Relaxed crystal structures

Ti8CO4 (P-4m2), relaxed in r2SCAN:
{"group": "P-4m2", "cell": {"a": 4.23, "c": 8.37}, "sites": [["Ti", "2e", 0, 0, 0.2499], ["Ti", "2f", 0.5, 0.5, 0.2564], ["Ti", "2g", 0, 0.5, 0.0033], ["Ti", "2g", 0, 0.5, 0.5003], ["C", "1a", 0, 0, 0], ["O", "1b", 0.5, 0.5, 0], ["O", "1c", 0.5, 0.5, 0.5], ["O", "2g", 0, 0.5, 0.2509]]}

Zr3CAs (Cmcm), relaxed in r2SCAN:
{"group": "Cmcm", "cell": {"a": 3.519, "b": 11.187, "c": 8.781}, "sites": [["Zr", "4c", 0, 0.0598, 0.25], ["Zr", "8f", 0, 0.3696, 0.055], ["C", "4a", 0, 0, 0], ["As", "4c", 0, 0.7473, 0.25]]}

HfTa5C5 (Cm), relaxed in r2SCAN:
{"group": "Cm", "cell": {"a": 5.468, "b": 9.516, "c": 5.467, "beta": 109.25}, "sites": [["Hf", "2a", 0.745, 0, 0.255], ["Ta", "2a", 0.2619, 0, 0.7368], ["Ta", "4b", 0.2608, 0.176, 0.2505], ["Ta", "4b", 0.7423, 0.1748, 0.7449], ["C", "4b", -0.0017, 0.3331, -0.0062], ["C", "2a", -0.001, 0.5, 0.4984], ["C", "4b", 0.0048, 0.1688, 0.5008]]}
